Relaxed crystal structures

BaV3O6 (Immm), relaxed in r2SCAN:
{"group": "Immm", "cell": {"a": 6.316, "b": 7.133, "c": 10.499}, "sites": [["Ba", "4e", 0.2526, 0, 0], ["V", "4f", 0.3041, 0.5, 0], ["V", "8l", 0, 0.2503, 0.2475], ["O", "4i", 0, 0, 0.1935], ["O", "4j", 0.5, 0, 0.2041], ["O", "16o", 0.2592, 0.3124, 0.1291]]}

MgV3O6 (C2/m), relaxed in r2SCAN:
{"group": "C2/m", "cell": {"a": 9.206, "b": 9.495, "c": 6.114, "beta": 131.3}, "sites": [["Mg", "4i", 0.0403, 0, 0.2809], ["V", "4i", 0.499, 0, 0.8043], ["V", "8j", 0.2373, 0.2726, 0.2323], ["O", "4g", 0, 0.1583, 0], ["O", "4h", 0, 0.1442, 0.5], ["O", "8j", 0.1778, 0.365, 0.9121], ["O", "8j", 0.1906, 0.3696, 0.4598]]}

CaV3O6 (Immm), relaxed in r2SCAN:
{"group": "Immm", "cell": {"a": 6.347, "b": 6.868, "c": 9.811}, "sites": [["Ca", "4e", 0.2462, 0, 0], ["V", "4f", 0.3129, 0.5, 0], ["V", "8l", 0, 0.2406, 0.265], ["O", "4i", 0, 0, 0.1702], ["O", "4j", 0.5, 0, 0.1732], ["O", "16o", 0.2436, 0.3107, 0.1311]]}

SrV3O6 (Immm), relaxed in r2SCAN:
{"group": "Immm", "cell": {"a": 6.385, "b": 6.981, "c": 10.077}, "sites": [["Sr", "4e", 0.2494, 0, 0], ["V", "4f", 0.3132, 0.5, 0], ["V", "8l", 0, 0.2443, 0.2599], ["O", "4i", 0, 0, 0.1798], ["O", "4j", 0.5, 0, 0.1892], ["O", "16o", 0.2497, 0.3116, 0.1305]]}
